Relaxed structures from a DFT study of the reaction In (adatom) + Ga (top layer) → In (top layer) + Ga (adatom) (incorporation of an adatom) on clean GaN(11-20)

They can include metastable forms and reference structures, such as a clean host or a free molecule. Learned potentials proposed many of the starting structures, and made any amorphous part.

A slab (Ga40H16InN40, net moment 1 μB), relaxed in r2SCAN+rVV10 with the first 32 atoms held:
97
Lattice="11.0051 0 0 0 10.3482 0 0 0 22.5" pbc="T T F"
H 3.844 2.071 6
H 9.347 2.071 6
H 1.658 4.658 6
H 7.161 4.658 6
H 3.844 7.245 6
H 9.347 7.245 6
H 1.658 9.832 6
H 7.161 9.832 6
H 1.394 2.281 6.458
H 6.897 2.281 6.458
H 4.109 4.868 6.458
H 9.611 4.868 6.458
H 1.394 7.455 6.458
H 6.897 7.455 6.458
H 4.109 10.042 6.458
H 9.611 10.042 6.458
Ga 0.917 0 7.284
Ga 6.42 0 7.284
N 0.917 1.949 7.284
N 6.42 1.949 7.284
Ga 4.585 2.587 7.284
Ga 10.088 2.587 7.284
N 4.585 4.536 7.284
N 10.088 4.536 7.284
Ga 0.917 5.174 7.284
Ga 6.42 5.174 7.284
N 0.917 7.123 7.284
N 6.42 7.123 7.284
Ga 4.585 7.761 7.284
Ga 10.088 7.761 7.284
N 4.585 9.71 7.284
N 10.088 9.71 7.284
Ga 3.648 0.028 8.871
Ga 9.147 0.025 8.869
N 3.687 1.973 8.891
N 9.189 1.971 8.89
Ga 1.856 2.613 8.871
Ga 7.359 2.61 8.871
N 1.816 4.559 8.891
N 7.321 4.557 8.889
Ga 3.645 5.2 8.869
Ga 9.151 5.203 8.87
N 3.685 7.146 8.889
N 9.192 7.149 8.895
Ga 1.855 7.789 8.87
Ga 7.362 7.794 8.863
N 1.818 9.734 8.889
N 7.312 9.737 8.9
N 6.424 7.145 10.445
N 10.079 9.739 10.448
Ga 0.911 0.028 10.46
Ga 6.401 0.035 10.486
N 0.936 1.98 10.459
N 6.435 1.984 10.459
Ga 4.596 2.615 10.461
Ga 10.102 2.614 10.457
N 4.565 4.567 10.457
N 10.075 4.564 10.453
Ga 0.908 5.202 10.461
Ga 6.403 5.192 10.451
N 0.945 7.152 10.462
Ga 4.589 7.798 10.453
Ga 10.114 7.79 10.47
N 4.564 9.744 10.461
Ga 7.366 7.79 12.024
Ga 3.669 0.031 12.116
Ga 9.15 0.015 12.075
N 3.67 1.976 12.074
N 9.169 1.964 12.062
Ga 1.85 2.606 12.104
Ga 7.347 2.594 12.108
N 1.836 4.552 12.073
N 7.339 4.556 12.064
Ga 3.653 5.196 12.1
Ga 9.16 5.195 12.091
N 3.679 7.141 12.072
N 9.177 7.138 12.061
Ga 1.844 7.786 12.113
N 1.839 9.73 12.072
N 7.329 9.73 12.077
Ga 0.729 0.138 13.435
Ga 4.779 2.734 13.441
Ga 10.262 2.728 13.438
Ga 0.74 5.317 13.448
Ga 6.259 5.313 13.439
Ga 4.758 7.934 13.429
N 10.073 4.54 13.643
N 4.587 4.557 13.649
Ga 10.219 7.844 13.562
N 10.063 9.707 13.627
Ga 6.33 0.11 13.652
N 0.924 1.949 13.65
N 6.437 1.965 13.657
N 0.931 7.126 13.653
N 6.465 7.154 13.659
N 4.584 9.731 13.65
In 7.865 8.545 15.121

A slab (Ga40H16InN40, net moment 1 μB), relaxed in r2SCAN+rVV10 with the first 32 atoms held:
97
Lattice="11.0051 0 0 0 10.3482 0 0 0 22.5" pbc="T T F"
H 3.844 2.071 6
H 9.347 2.071 6
H 1.658 4.658 6
H 7.161 4.658 6
H 3.844 7.245 6
H 9.347 7.245 6
H 1.658 9.832 6
H 7.161 9.832 6
H 1.394 2.281 6.458
H 6.897 2.281 6.458
H 4.109 4.868 6.458
H 9.611 4.868 6.458
H 1.394 7.455 6.458
H 6.897 7.455 6.458
H 4.109 10.042 6.458
H 9.611 10.042 6.458
Ga 0.917 0 7.284
Ga 6.42 0 7.284
N 0.917 1.949 7.284
N 6.42 1.949 7.284
Ga 4.585 2.587 7.284
Ga 10.088 2.587 7.284
N 4.585 4.536 7.284
N 10.088 4.536 7.284
Ga 0.917 5.174 7.284
Ga 6.42 5.174 7.284
N 0.917 7.123 7.284
N 6.42 7.123 7.284
Ga 4.585 7.761 7.284
Ga 10.088 7.761 7.284
N 4.585 9.71 7.284
N 10.088 9.71 7.284
Ga 3.646 0.025 8.865
Ga 9.146 0.026 8.867
N 3.684 1.972 8.884
N 9.187 1.972 8.888
Ga 1.855 2.618 8.865
Ga 7.359 2.624 8.867
N 1.82 4.563 8.897
N 7.306 4.567 8.902
Ga 3.652 5.202 8.876
Ga 9.14 5.199 8.869
N 3.688 7.145 8.896
N 9.188 7.145 8.89
Ga 1.855 7.787 8.87
Ga 7.356 7.781 8.876
N 1.817 9.733 8.888
N 7.318 9.728 8.885
N 0.932 1.98 10.448
N 6.441 1.973 10.449
Ga 4.612 2.61 10.436
N 10.073 4.567 10.449
N 4.569 9.737 10.448
Ga 0.899 0.027 10.451
Ga 6.412 0.024 10.452
Ga 10.1 2.619 10.453
N 4.578 4.561 10.48
Ga 0.896 5.211 10.466
Ga 6.425 5.205 10.521
N 0.932 7.158 10.456
N 6.436 7.154 10.467
Ga 4.605 7.787 10.462
Ga 10.093 7.788 10.461
N 10.07 9.739 10.451
N 3.661 1.97 12.028
Ga 3.644 0.021 12.075
Ga 9.155 0.023 12.092
N 9.189 1.964 12.068
Ga 1.844 2.621 12.072
Ga 7.373 2.622 12.079
N 7.334 4.542 12.082
N 1.825 4.571 12.077
Ga 3.664 5.202 12.07
Ga 9.143 5.186 12.087
N 3.673 7.135 12.086
N 9.165 7.139 12.071
Ga 1.844 7.781 12.097
Ga 7.336 7.767 12.125
N 1.83 9.731 12.058
N 7.343 9.729 12.052
Ga 6.25 0.12 13.431
Ga 0.745 0.154 13.437
Ga 4.767 2.656 13.403
Ga 10.276 2.739 13.443
Ga 4.78 7.937 13.438
Ga 10.253 7.923 13.437
Ga 0.729 5.324 13.532
N 6.441 1.948 13.629
N 0.956 1.972 13.649
N 10.058 4.545 13.647
N 0.917 7.155 13.643
N 10.078 9.737 13.647
N 4.547 9.755 13.637
N 6.451 7.262 13.724
N 4.394 4.462 13.776
In 6.597 5.193 14.113
Ga 2.893 4.617 14.927

A slab (Ga40H16InN40, net moment 1 μB), relaxed in r2SCAN+rVV10 with the first 32 atoms held:
97
Lattice="11.0051 0 0 0 10.3482 0 0 0 22.5" pbc="T T F"
H 3.844 2.071 6
H 9.347 2.071 6
H 1.658 4.658 6
H 7.161 4.658 6
H 3.844 7.245 6
H 9.347 7.245 6
H 1.658 9.832 6
H 7.161 9.832 6
H 1.394 2.281 6.458
H 6.897 2.281 6.458
H 4.109 4.868 6.458
H 9.611 4.868 6.458
H 1.394 7.455 6.458
H 6.897 7.455 6.458
H 4.109 10.042 6.458
H 9.611 10.042 6.458
Ga 0.917 0 7.284
Ga 6.42 0 7.284
N 0.917 1.949 7.284
N 6.42 1.949 7.284
Ga 4.585 2.587 7.284
Ga 10.088 2.587 7.284
N 4.585 4.536 7.284
N 10.088 4.536 7.284
Ga 0.917 5.174 7.284
Ga 6.42 5.174 7.284
N 0.917 7.123 7.284
N 6.42 7.123 7.284
Ga 4.585 7.761 7.284
Ga 10.088 7.761 7.284
N 4.585 9.71 7.284
N 10.088 9.71 7.284
Ga 3.648 0.026 8.869
Ga 9.143 0.022 8.869
N 3.686 1.973 8.888
N 9.184 1.97 8.887
Ga 1.86 2.613 8.865
Ga 7.353 2.622 8.869
N 1.826 4.558 8.883
N 7.312 4.567 8.898
Ga 3.657 5.203 8.878
Ga 9.141 5.205 8.859
N 3.686 7.147 8.892
N 9.194 7.148 8.901
Ga 1.857 7.789 8.869
Ga 7.356 7.782 8.878
N 1.816 9.734 8.889
N 7.316 9.729 8.888
N 6.429 1.975 10.445
Ga 10.104 2.601 10.446
N 10.101 4.555 10.437
Ga 0.926 5.213 10.442
Ga 0.9 0.025 10.453
Ga 6.403 0.028 10.453
N 0.933 1.976 10.45
Ga 4.597 2.622 10.456
N 4.564 4.57 10.478
Ga 6.402 5.204 10.5
N 0.934 7.158 10.459
N 6.433 7.155 10.465
Ga 4.595 7.785 10.466
Ga 10.102 7.797 10.483
N 4.564 9.737 10.453
N 10.067 9.744 10.459
N 3.658 1.968 12.047
N 7.362 4.534 12.041
Ga 9.136 5.201 11.983
Ga 3.643 0.031 12.084
Ga 9.153 0.003 12.109
N 9.169 1.965 12.065
Ga 1.851 2.606 12.086
Ga 7.339 2.609 12.081
N 1.835 4.549 12.054
Ga 3.689 5.194 12.148
N 3.665 7.142 12.081
N 9.167 7.138 12.084
Ga 1.841 7.792 12.104
Ga 7.333 7.788 12.113
N 1.825 9.733 12.063
N 7.333 9.745 12.057
Ga 0.728 0.134 13.437
Ga 6.234 0.142 13.446
Ga 10.253 2.697 13.43
Ga 0.8 5.341 13.414
Ga 4.75 7.95 13.441
Ga 4.724 2.716 13.457
N 0.92 1.961 13.642
N 6.421 1.967 13.639
N 0.924 7.139 13.647
Ga 10.186 7.86 13.618
N 4.46 4.501 13.742
N 10.079 4.558 13.666
N 6.445 7.31 13.718
N 10.073 9.708 13.658
N 4.536 9.766 13.65
In 6.418 5.225 13.949
Ga 8.989 5.711 14.915

A slab (Ga40H16InN40, net moment 1 μB), relaxed in r2SCAN+rVV10 with the first 32 atoms held:
97
Lattice="11.0051 0 0 0 10.3482 0 0 0 22.5" pbc="T T F"
H 3.844 2.071 6
H 9.347 2.071 6
H 1.658 4.658 6
H 7.161 4.658 6
H 3.844 7.245 6
H 9.347 7.245 6
H 1.658 9.832 6
H 7.161 9.832 6
H 1.394 2.281 6.458
H 6.897 2.281 6.458
H 4.109 4.868 6.458
H 9.611 4.868 6.458
H 1.394 7.455 6.458
H 6.897 7.455 6.458
H 4.109 10.042 6.458
H 9.611 10.042 6.458
Ga 0.917 0 7.284
Ga 6.42 0 7.284
N 0.917 1.949 7.284
N 6.42 1.949 7.284
Ga 4.585 2.587 7.284
Ga 10.088 2.587 7.284
N 4.585 4.536 7.284
N 10.088 4.536 7.284
Ga 0.917 5.174 7.284
Ga 6.42 5.174 7.284
N 0.917 7.123 7.284
N 6.42 7.123 7.284
Ga 4.585 7.761 7.284
Ga 10.088 7.761 7.284
N 4.585 9.71 7.284
N 10.088 9.71 7.284
Ga 3.645 0.028 8.867
Ga 9.15 0.026 8.869
N 3.685 1.972 8.886
N 9.185 1.972 8.888
Ga 1.855 2.616 8.867
Ga 7.357 2.625 8.864
N 1.822 4.56 8.887
N 7.31 4.57 8.898
Ga 3.652 5.198 8.879
Ga 9.146 5.202 8.869
N 3.688 7.144 8.894
N 9.196 7.149 8.901
Ga 1.856 7.787 8.872
Ga 7.363 7.782 8.868
N 1.817 9.732 8.889
N 7.319 9.727 8.887
Ga 6.402 0.035 10.442
N 0.932 1.978 10.45
N 6.427 1.977 10.439
N 10.088 4.567 10.44
Ga 0.907 0.027 10.457
Ga 4.594 2.621 10.451
Ga 10.102 2.617 10.451
N 4.564 4.569 10.478
Ga 0.918 5.205 10.458
Ga 6.405 5.193 10.504
N 0.951 7.155 10.468
N 6.426 7.151 10.464
Ga 4.59 7.787 10.461
Ga 10.118 7.79 10.479
N 4.567 9.735 10.453
N 10.076 9.739 10.451
N 3.648 1.953 12.035
N 7.36 4.539 12.044
Ga 7.367 7.804 12.031
Ga 3.643 0.019 12.084
Ga 9.171 0.021 12.092
N 9.174 1.963 12.059
Ga 1.84 2.621 12.089
Ga 7.357 2.615 12.059
N 1.834 4.566 12.067
Ga 3.676 5.185 12.146
Ga 9.159 5.189 12.066
N 3.697 7.139 12.104
N 9.175 7.146 12.075
Ga 1.842 7.777 12.128
N 1.835 9.721 12.068
N 7.34 9.749 12.053
Ga 0.738 0.151 13.434
Ga 6.249 0.181 13.422
Ga 4.685 2.704 13.442
Ga 10.264 2.733 13.435
Ga 0.737 5.326 13.448
Ga 4.775 7.942 13.441
N 0.932 1.963 13.641
N 6.408 2.001 13.625
N 10.066 4.546 13.637
Ga 10.209 7.886 13.596
N 4.58 9.75 13.646
N 10.079 9.735 13.643
N 4.444 4.493 13.74
N 0.915 7.135 13.662
N 6.506 7.276 13.721
In 6.45 5.031 13.981
Ga 8.024 7.093 14.936

A slab (Ga40H16InN40, net moment 1 μB), relaxed in r2SCAN+rVV10 with the first 32 atoms held:
97
Lattice="11.0051 0 0 0 10.3482 0 0 0 22.5" pbc="T T F"
H 3.844 2.071 6
H 9.347 2.071 6
H 1.658 4.658 6
H 7.161 4.658 6
H 3.844 7.245 6
H 9.347 7.245 6
H 1.658 9.832 6
H 7.161 9.832 6
H 1.394 2.281 6.458
H 6.897 2.281 6.458
H 4.109 4.868 6.458
H 9.611 4.868 6.458
H 1.394 7.455 6.458
H 6.897 7.455 6.458
H 4.109 10.042 6.458
H 9.611 10.042 6.458
Ga 0.917 0 7.284
Ga 6.42 0 7.284
N 0.917 1.949 7.284
N 6.42 1.949 7.284
Ga 4.585 2.587 7.284
Ga 10.088 2.587 7.284
N 4.585 4.536 7.284
N 10.088 4.536 7.284
Ga 0.917 5.174 7.284
Ga 6.42 5.174 7.284
N 0.917 7.123 7.284
N 6.42 7.123 7.284
Ga 4.585 7.761 7.284
Ga 10.088 7.761 7.284
N 4.585 9.71 7.284
N 10.088 9.71 7.284
Ga 3.643 0.033 8.858
Ga 9.149 0.028 8.87
N 3.691 1.976 8.897
N 9.181 1.973 8.886
Ga 1.856 2.612 8.867
Ga 7.354 2.621 8.868
N 1.822 4.558 8.885
N 7.312 4.566 8.892
Ga 3.651 5.195 8.879
Ga 9.146 5.2 8.868
N 3.688 7.143 8.893
N 9.19 7.146 8.893
Ga 1.855 7.791 8.87
Ga 7.36 7.784 8.875
N 1.815 9.736 8.895
N 7.321 9.729 8.887
Ga 6.422 0.036 10.447
N 0.918 1.976 10.437
N 6.429 1.978 10.448
N 10.08 4.567 10.445
Ga 0.908 5.205 10.449
N 4.589 9.722 10.437
Ga 0.888 0.028 10.471
Ga 4.599 2.627 10.481
Ga 10.09 2.615 10.455
N 4.569 4.576 10.481
Ga 6.412 5.204 10.478
N 0.934 7.155 10.455
N 6.446 7.157 10.479
Ga 4.606 7.768 10.457
Ga 10.098 7.792 10.464
N 10.059 9.739 10.46
Ga 3.624 0.034 11.976
N 3.651 1.962 12.047
N 7.373 4.539 12.028
Ga 9.184 0.029 12.122
N 9.155 1.967 12.064
Ga 1.832 2.608 12.068
Ga 7.329 2.611 12.089
N 1.82 4.556 12.052
Ga 3.65 5.163 12.141
Ga 9.169 5.197 12.08
N 3.681 7.136 12.085
N 9.172 7.148 12.082
Ga 1.849 7.777 12.098
Ga 7.357 7.8 12.121
N 1.829 9.72 12.057
N 7.335 9.749 12.072
Ga 6.269 0.193 13.43
Ga 10.255 2.734 13.427
Ga 0.737 5.306 13.446
Ga 4.748 7.923 13.441
Ga 10.282 7.915 13.454
Ga 0.834 0.113 13.595
N 0.915 1.973 13.608
N 6.386 2.004 13.641
N 0.94 7.119 13.65
Ga 4.582 2.633 13.67
N 10.058 4.549 13.655
In 6.302 5.249 13.729
N 10.114 9.725 13.654
N 4.53 9.775 13.65
N 4.393 4.482 13.761
N 6.459 7.315 13.755
Ga 3.301 0.561 14.873

A slab (Ga40H16InN40, net moment 1 μB), relaxed in r2SCAN+rVV10 with the first 32 atoms held:
97
Lattice="11.0051 0 0 0 10.3482 0 0 0 22.5" pbc="T T F"
H 3.844 2.071 6
H 9.347 2.071 6
H 1.658 4.658 6
H 7.161 4.658 6
H 3.844 7.245 6
H 9.347 7.245 6
H 1.658 9.832 6
H 7.161 9.832 6
H 1.394 2.281 6.458
H 6.897 2.281 6.458
H 4.109 4.868 6.458
H 9.611 4.868 6.458
H 1.394 7.455 6.458
H 6.897 7.455 6.458
H 4.109 10.042 6.458
H 9.611 10.042 6.458
Ga 0.917 0 7.284
Ga 6.42 0 7.284
N 0.917 1.949 7.284
N 6.42 1.949 7.284
Ga 4.585 2.587 7.284
Ga 10.088 2.587 7.284
N 4.585 4.536 7.284
N 10.088 4.536 7.284
Ga 0.917 5.174 7.284
Ga 6.42 5.174 7.284
N 0.917 7.123 7.284
N 6.42 7.123 7.284
Ga 4.585 7.761 7.284
Ga 10.088 7.761 7.284
N 4.585 9.71 7.284
N 10.088 9.71 7.284
Ga 3.644 0.026 8.867
Ga 9.149 0.028 8.868
N 3.685 1.972 8.887
N 9.189 1.975 8.896
Ga 1.855 2.617 8.869
Ga 7.36 2.626 8.859
N 1.825 4.561 8.886
N 7.309 4.567 8.9
Ga 3.655 5.202 8.879
Ga 9.146 5.198 8.868
N 3.689 7.147 8.894
N 9.19 7.145 8.891
Ga 1.857 7.787 8.87
Ga 7.358 7.78 8.876
N 1.816 9.733 8.889
N 7.32 9.728 8.885
Ga 6.398 0.016 10.44
N 6.414 1.966 10.438
N 10.093 4.565 10.436
Ga 0.906 0.028 10.458
N 0.944 1.978 10.46
Ga 4.583 2.63 10.45
Ga 10.118 2.619 10.465
N 4.569 4.574 10.476
Ga 0.921 5.205 10.456
Ga 6.409 5.208 10.506
N 0.941 7.156 10.46
N 6.437 7.159 10.473
Ga 4.598 7.783 10.466
Ga 10.103 7.787 10.458
N 4.562 9.736 10.455
N 10.074 9.739 10.45
Ga 7.373 2.623 11.985
N 7.362 4.537 12.048
N 7.342 9.742 12.044
Ga 3.64 0.025 12.086
Ga 9.164 0.02 12.088
N 3.67 1.963 12.058
N 9.176 1.963 12.062
Ga 1.834 2.619 12.113
N 1.846 4.561 12.063
Ga 3.683 5.196 12.147
Ga 9.166 5.185 12.064
N 3.683 7.146 12.09
N 9.169 7.138 12.063
Ga 1.856 7.78 12.107
Ga 7.348 7.775 12.118
N 1.827 9.728 12.071
Ga 0.729 0.149 13.446
Ga 6.255 0.089 13.429
Ga 4.709 2.744 13.441
Ga 0.749 5.318 13.435
Ga 10.265 7.898 13.44
Ga 4.77 7.934 13.45
N 0.908 1.958 13.65
Ga 10.207 2.707 13.552
N 10.082 4.554 13.62
N 10.067 9.711 13.644
N 4.556 9.762 13.649
N 6.45 1.955 13.661
N 4.485 4.519 13.73
N 0.933 7.131 13.653
N 6.477 7.315 13.749
In 6.47 5.251 13.99
Ga 7.698 2.919 14.933
